Relaxed point defects in AlGaZnGeN4 (P21)

Each is one defect in a periodic cell, named by the atoms that it adds and removes. Nearby atoms may have rearranged, and its site needn't be the most stable one. Unless it was free, the lattice is the bulk crystal's, which may come from another functional.

Cu in place of one Al atom (Al7CuGa8Ge8N32Zn8, charge -2), relaxed in r2SCAN:
64
Lattice="-5.4286 5.1283 -6.3787 -5.4286 -5.1283 -6.3787 -5.4798 5.1283 6.3846" pbc="T T T"
Cu -10.432 0.079 -12.002
Ga -10.423 0.01 -8.81
Zn -8.629 2.576 -8.786
N -8.582 -0.55 -8.681
N -10.543 1.94 -8.727
Ge -7.707 -0.015 -7.182
Al -11.322 2.547 -7.185
N -7.645 1.873 -7.061
N -11.369 4.457 -7.133
N -8.669 -0.694 -5.702
N -13.995 4.397 -5.659
N -8.671 4.441 -5.707
N -4.936 -3.022 -5.63
Al -10.436 -0.023 -5.583
Al -4.983 -0.042 -5.582
N -10.38 1.892 -5.643
N -4.919 1.876 -5.647
Ge -8.603 2.55 -5.581
Al -10.439 5.097 -5.589
N -7.737 1.999 -4.079
Ga -5.881 -2.547 -3.997
N -5.786 -0.607 -4.028
Zn -7.691 0.001 -3.968
Ga -11.354 2.584 -3.972
Ga -5.893 2.601 -3.978
N -11.2 4.499 -4.033
Zn -13.156 5.132 -3.991
Zn -7.656 5.132 -3.982
N -5.832 4.461 -3.94
Ga -10.457 0.009 -2.363
Ga -5.003 0.021 -2.404
Zn -8.654 2.564 -2.394
Zn -3.208 2.566 -2.407
Ga -10.442 5.142 -2.4
Zn -8.654 7.7 -2.394
N -8.613 -0.549 -2.293
N -3.189 -0.545 -2.319
N -10.575 1.939 -2.346
N -5.12 1.93 -2.336
N -8.622 4.572 -2.286
N -10.564 7.052 -2.346
N -11.483 9.518 -0.894
Ge -7.749 -0.034 -0.763
Ge -2.259 -0.035 -0.821
Al -11.34 2.539 -0.783
Al -5.901 2.54 -0.797
N -11.421 4.471 -0.752
Ge -7.721 5.112 -0.795
Al -11.344 7.681 -0.796
N -7.667 1.874 -0.671
N -2.213 1.876 -0.695
N -5.954 4.448 -0.715
N -7.655 6.999 -0.689
N -4.947 1.885 0.74
N -8.667 4.472 0.697
Ge -3.169 2.535 0.791
Ge -8.644 2.562 0.807
Ge -8.626 7.686 0.802
N -7.738 2.022 2.306
N -2.301 2.022 2.306
N -5.767 4.502 2.338
N -7.747 7.122 2.312
Ga -5.912 2.588 2.41
Zn -7.69 5.122 2.415

Cu in place of one Al atom (Al7CuGa8Ge8N32Zn8, charge +2, atomic moments summing to 1.7 μB), relaxed in r2SCAN:
64
Lattice="-5.4286 5.1283 -6.3787 -5.4286 -5.1283 -6.3787 -5.4798 5.1283 6.3846" pbc="T T T"
Cu -10.427 -0.034 -11.946
Zn -8.624 2.567 -8.778
N -8.581 -0.557 -8.689
Ga -10.403 0.033 -8.748
N -10.542 1.941 -8.727
Ge -7.699 -0.012 -7.177
Al -11.322 2.551 -7.172
N -7.644 1.882 -7.067
N -11.378 4.466 -7.129
N -8.665 -0.682 -5.693
N -14.07 4.436 -5.67
N -8.663 4.449 -5.688
N -4.941 -3.17 -5.623
Al -10.438 -0.011 -5.579
Al -4.984 -0.024 -5.597
N -10.382 1.9 -5.634
N -4.926 1.896 -5.638
Ge -8.612 2.551 -5.587
Al -10.446 5.116 -5.585
N -7.735 2.008 -4.075
Ga -5.904 -2.542 -3.963
N -5.768 -0.621 -4.04
Zn -7.688 -0.001 -3.982
Ga -5.891 2.523 -3.991
Ga -11.344 2.58 -3.974
N -11.226 4.499 -4.034
N -5.815 4.485 -3.989
Zn -13.131 5.139 -3.971
Zn -7.702 5.145 -3.992
Ga -10.436 0.028 -2.408
Ga -4.991 0.02 -2.407
Zn -8.654 2.567 -2.399
Zn -3.194 2.568 -2.401
Ga -10.446 5.147 -2.408
Zn -8.656 7.696 -2.393
N -8.61 -0.559 -2.299
N -3.156 -0.558 -2.309
N -10.561 1.94 -2.347
N -5.107 1.942 -2.349
N -8.594 4.571 -2.314
N -10.563 7.062 -2.35
Ge -7.721 -0.002 -0.806
Ge -2.285 -0.001 -0.799
Al -11.355 2.546 -0.807
Al -5.891 2.549 -0.797
N -11.406 4.463 -0.753
Ge -7.722 5.117 -0.798
Al -11.345 7.664 -0.798
N -11.433 9.575 -0.795
N -7.668 1.886 -0.687
N -2.217 1.886 -0.689
N -5.951 4.463 -0.744
N -7.665 7.009 -0.69
N -4.954 1.9 0.742
N -8.689 4.446 0.681
Ge -8.621 2.551 0.802
Ge -3.184 2.552 0.794
Ge -8.629 7.661 0.8
N -7.751 2.007 2.309
N -2.305 2.004 2.304
N -5.8 4.503 2.346
N -7.751 7.132 2.309
Ga -5.913 2.582 2.404
Zn -7.708 5.127 2.4

Cu in place of one Al atom (Al7CuGa8Ge8N32Zn8, charge -1, atomic moments summing to 0.9 μB), relaxed in r2SCAN:
64
Lattice="-5.4286 5.1283 -6.3787 -5.4286 -5.1283 -6.3787 -5.4798 5.1283 6.3846" pbc="T T T"
Cu -10.432 0.032 -11.96
Ga -10.405 0.019 -8.785
Zn -8.631 2.574 -8.784
N -8.578 -0.549 -8.68
N -10.549 1.94 -8.729
Ge -7.703 -0.013 -7.178
Al -11.324 2.546 -7.18
N -7.645 1.875 -7.062
N -11.381 4.457 -7.122
N -8.666 -0.693 -5.698
N -8.667 4.444 -5.705
N -4.938 -3.068 -5.634
Al -10.434 -0.022 -5.584
Al -4.983 -0.037 -5.587
N -10.378 1.892 -5.642
N -4.922 1.881 -5.648
Ge -8.603 2.55 -5.582
N -14.037 4.408 -5.643
Al -10.438 5.101 -5.584
N -7.73 2.009 -4.077
Ga -5.888 -2.533 -3.99
N -5.784 -0.604 -4.032
Zn -7.695 0.001 -3.966
Ga -11.349 2.583 -3.972
Ga -5.886 2.563 -3.991
N -11.2 4.498 -4.031
N -5.79 4.458 -3.975
Zn -13.135 5.135 -3.979
Zn -7.658 5.135 -3.994
Ga -10.461 0.012 -2.381
Ga -5.008 0.024 -2.403
Zn -8.655 2.562 -2.395
Zn -3.204 2.567 -2.405
Ga -10.432 5.145 -2.405
Zn -8.655 7.7 -2.396
N -8.619 -0.547 -2.285
N -3.193 -0.547 -2.32
N -10.572 1.939 -2.343
N -5.123 1.936 -2.341
N -8.598 4.575 -2.305
N -10.564 7.056 -2.35
N -11.477 9.536 -0.855
Ge -7.745 -0.029 -0.765
Ge -2.275 -0.028 -0.826
Al -5.902 2.539 -0.797
Al -11.347 2.551 -0.791
N -11.414 4.473 -0.754
Ge -7.721 5.115 -0.798
Al -11.348 7.678 -0.803
N -7.671 1.874 -0.671
N -2.213 1.877 -0.693
N -5.95 4.454 -0.734
N -7.66 7.004 -0.684
N -4.949 1.888 0.738
N -8.675 4.466 0.686
Ge -3.172 2.537 0.791
Ge -8.641 2.563 0.807
Ge -8.626 7.676 0.808
N -7.744 2.022 2.307
N -2.298 2.017 2.304
N -5.779 4.502 2.336
N -7.745 7.126 2.313
Ga -5.915 2.586 2.405
Zn -7.701 5.125 2.408

Cu in place of one Al atom (Al7CuGa8Ge8N32Zn8, charge +1, atomic moments summing to 2.5 μB), loosely relaxed in r2SCAN:
64
Lattice="-5.4286 5.1283 -6.3787 -5.4286 -5.1283 -6.3787 -5.4798 5.1283 6.3846" pbc="T T T"
Cu -10.424 -0.032 -11.947
Zn -8.626 2.567 -8.785
N -8.585 -0.55 -8.687
Ga -10.403 0.035 -8.743
N -10.548 1.943 -8.728
Ge -7.704 -0.013 -7.178
Al -11.325 2.548 -7.175
N -7.646 1.879 -7.066
N -11.377 4.463 -7.126
N -8.663 -0.686 -5.695
N -14.062 4.428 -5.674
N -8.663 4.448 -5.689
N -4.938 -3.164 -5.627
Al -10.432 -0.014 -5.577
Al -4.983 -0.026 -5.595
N -10.377 1.898 -5.64
N -4.925 1.893 -5.644
Ge -8.607 2.549 -5.587
Al -10.442 5.112 -5.584
N -7.731 2.015 -4.075
Ga -5.903 -2.538 -3.969
N -5.765 -0.617 -4.039
Zn -7.687 0.001 -3.978
Ga -5.89 2.526 -3.992
Ga -11.343 2.581 -3.978
N -11.219 4.5 -4.036
N -5.816 4.487 -3.984
Zn -13.13 5.14 -3.968
Zn -7.705 5.145 -3.984
Ga -10.437 0.026 -2.405
Ga -4.99 0.024 -2.403
Zn -8.655 2.565 -2.399
Zn -3.194 2.568 -2.404
Ga -10.449 5.148 -2.406
N -10.567 7.062 -2.351
Zn -8.659 7.698 -2.395
N -8.611 -0.552 -2.298
N -3.161 -0.549 -2.312
N -10.565 1.939 -2.346
N -5.112 1.946 -2.346
N -8.602 4.574 -2.309
Ge -7.722 -0.006 -0.803
Ge -2.289 -0.006 -0.802
Al -11.356 2.544 -0.808
Al -5.895 2.547 -0.797
Ge -7.727 5.117 -0.797
Al -11.35 7.66 -0.803
N -11.44 9.567 -0.799
N -7.668 1.882 -0.684
N -2.216 1.882 -0.686
N -11.41 4.461 -0.75
N -5.956 4.462 -0.736
N -7.665 7.006 -0.688
N -4.949 1.896 0.737
N -8.69 4.444 0.678
Ge -8.618 2.549 0.804
Ge -3.178 2.548 0.795
Ge -8.626 7.657 0.802
N -7.745 2.014 2.308
N -2.3 2.011 2.305
N -5.793 4.504 2.343
N -7.744 7.138 2.31
Ga -5.915 2.583 2.4
Zn -7.705 5.127 2.4

Cu in place of one Al atom (Al19CuGa20Ge20N80Zn20, atomic moments summing to 1.7 μB), relaxed in r2SCAN:
160
Lattice="0.0512 0 -12.7633 -5.4286 10.2565 -6.3787 10.8828 5.1283 6.3757" pbc="T T T"
Cu -4.947 10.282 -18.344
Zn -2.184 10.277 -16.742
Zn -3.15 7.697 -15.166
Ga -4.929 10.291 -15.16
N -3.107 9.708 -15.068
N 0.385 12.198 -15.111
Al -0.388 2.563 -13.554
Ge -2.226 5.119 -13.562
Al -0.392 7.677 -13.561
Ge -2.228 10.243 -13.558
N -0.453 4.481 -13.51
N -0.453 9.592 -13.503
N 3.287 12.122 -13.451
N -2.166 7.015 -13.446
N 2.287 4.478 -12.074
N -3.186 9.576 -12.074
N 2.263 9.568 -12.08
N 0.551 2.035 -12.01
Al 0.498 5.109 -11.962
N 0.553 7.029 -12.024
Ge -3.123 7.68 -11.961
Ge 2.33 7.673 -11.965
Al -4.955 10.243 -11.957
Al 0.494 10.24 -11.963
N 0.552 12.154 -12.026
Ge 2.331 12.798 -11.971
N 3.213 2.023 -10.461
N -2.246 7.15 -10.456
N 3.212 7.15 -10.458
N 3.203 12.253 -10.465
Ga -0.406 2.613 -10.367
N -0.288 4.535 -10.403
Zn -2.202 5.142 -10.352
Zn 3.258 5.143 -10.354
Ga -0.413 7.716 -10.358
Ga 5.042 7.713 -10.365
N -0.284 9.636 -10.414
N 5.174 9.631 -10.417
Zn 3.253 10.245 -10.358
Ga 5.04 12.792 -10.372
N 5.136 14.703 -10.382
Zn -2.201 10.264 -10.345
Zn 2.274 2.574 -8.79
Ga 0.492 5.165 -8.777
Ga 5.941 5.151 -8.787
Zn -3.177 7.699 -8.778
Zn 2.279 7.7 -8.782
Zn 7.732 7.69 -8.791
Ga -4.967 10.282 -8.764
Ga 0.49 10.28 -8.782
Ga 5.949 10.268 -8.782
Zn 2.278 12.82 -8.792
N 0.358 1.944 -8.732
N 2.32 4.582 -8.683
N 0.362 7.082 -8.722
N 5.812 7.069 -8.731
N -3.139 9.708 -8.671
N 2.32 9.707 -8.681
N 7.776 9.7 -8.687
N 0.36 12.2 -8.728
N 5.818 12.185 -8.728
Al -0.415 2.549 -7.181
Al 5.035 2.547 -7.184
Ge -2.25 5.105 -7.18
Ge 3.2 5.112 -7.178
Ge 8.659 5.11 -7.186
Al -0.422 7.681 -7.177
Al 5.037 7.674 -7.181
Ge 3.202 10.24 -7.179
Ge -2.263 10.251 -7.168
Al 5.041 12.801 -7.185
N 3.264 1.881 -7.067
N -0.473 4.46 -7.119
N 4.977 4.461 -7.124
N -2.187 6.997 -7.064
N 3.266 7.008 -7.063
N 8.723 7.007 -7.072
N -0.481 9.596 -7.12
N 4.978 9.587 -7.12
N 3.268 12.137 -7.07
N 4.985 14.717 -7.125
N 2.24 4.445 -5.694
N 7.696 4.44 -5.703
N -3.173 9.545 -5.667
N 2.239 9.574 -5.695
N 7.698 9.574 -5.701
N 0.529 1.898 -5.641
Ge 2.304 2.55 -5.582
Al 0.468 5.113 -5.58
Al 5.924 5.109 -5.588
N 0.527 7.028 -5.64
N 5.986 7.023 -5.646
Ge -3.152 7.659 -5.58
Ge 2.304 7.677 -5.581
Ge 7.764 7.677 -5.591
Al 0.466 10.242 -5.584
Al 5.927 10.24 -5.584
N 0.531 12.155 -5.644
N 5.984 12.154 -5.644
Ge 2.307 12.804 -5.586
N 3.182 2.015 -4.077
N -2.27 7.131 -4.073
N 3.186 7.142 -4.079
N 8.645 7.143 -4.085
N 3.186 12.271 -4.081
Ga -0.438 2.587 -3.974
Ga 5.012 2.583 -3.983
N -0.306 4.505 -4.031
N 5.148 4.503 -4.04
Zn -2.223 5.124 -3.972
Zn 3.229 5.133 -3.975
Zn 8.683 5.145 -4.005
Ga -0.445 7.715 -3.978
Ga 5.017 7.712 -3.985
N -0.316 9.636 -4.035
N 5.149 9.63 -4.039
Zn 3.234 10.261 -3.976
Ga 5.017 12.843 -3.977
N 5.148 14.762 -4.035
Zn 2.245 2.57 -2.399
Ga 5.925 5.146 -2.412
Ga 0.466 5.159 -2.401
N 5.791 7.063 -2.353
Zn 2.252 7.699 -2.406
Zn 7.707 7.693 -2.414
Ga 0.464 10.281 -2.402
Ga 5.924 10.272 -2.407
N 5.793 12.185 -2.353
Zn 2.251 12.826 -2.405
N 0.331 1.943 -2.342
N 2.296 4.582 -2.301
N 7.768 4.576 -2.321
N 0.335 7.077 -2.349
N 2.292 9.706 -2.308
N 7.751 9.698 -2.307
Al 5.008 2.548 -0.801
Ge 3.181 5.122 -0.801
Ge 8.638 5.111 -0.807
Al 5.015 7.673 -0.805
Ge 3.173 10.231 -0.8
Al 5.011 12.782 -0.803
N 4.922 14.665 -0.796
N 3.237 1.888 -0.679
N 4.959 4.464 -0.748
N 3.244 7.017 -0.689
N 8.698 7.005 -0.692
N 4.953 9.584 -0.745
N 7.673 4.443 0.671
N 5.959 7.023 0.734
N 7.673 9.564 0.68
N 5.957 12.135 0.737
Ge 2.275 2.577 0.803
Al 5.901 5.11 0.794
Ge 7.737 7.67 0.793
Al 5.901 10.224 0.794
N 5.124 4.506 2.343
N 8.616 7.137 2.297
Ga 4.99 2.587 2.399
Zn 8.66 5.128 2.399
N 7.718 4.578 4.071
